Relaxed crystal structures

Yb3PbB (Pm-3m), relaxed in r2SCAN:
{"group": "Pm-3m", "cell": {"a": 5.007}, "sites": [["Yb", "3c", 0, 0.5, 0.5], ["Pb", "1a", 0, 0, 0], ["B", "1b", 0.5, 0.5, 0.5]]}

Ce3PbB (Pm-3m), relaxed in r2SCAN:
{"group": "Pm-3m", "cell": {"a": 5.169}, "sites": [["Ce", "3c", 0, 0.5, 0.5], ["Pb", "1a", 0, 0, 0], ["B", "1b", 0.5, 0.5, 0.5]]}

Pu3PbB (Pm-3m), relaxed in r2SCAN:
{"group": "Pm-3m", "cell": {"a": 4.994}, "sites": [["Pu", "3c", 0, 0.5, 0.5], ["Pb", "1a", 0, 0, 0], ["B", "1b", 0.5, 0.5, 0.5]]}

Pu3Pb (Pm-3m), relaxed in r2SCAN:
{"group": "Pm-3m", "cell": {"a": 4.816}, "sites": [["Pu", "3c", 0, 0.5, 0.5], ["Pb", "1a", 0, 0, 0]]}

Sc3BePb (Pm-3m), relaxed in r2SCAN:
{"group": "Pm-3m", "cell": {"a": 4.82}, "sites": [["Sc", "3c", 0, 0.5, 0.5], ["Pb", "1a", 0, 0, 0], ["Be", "1b", 0.5, 0.5, 0.5]]}
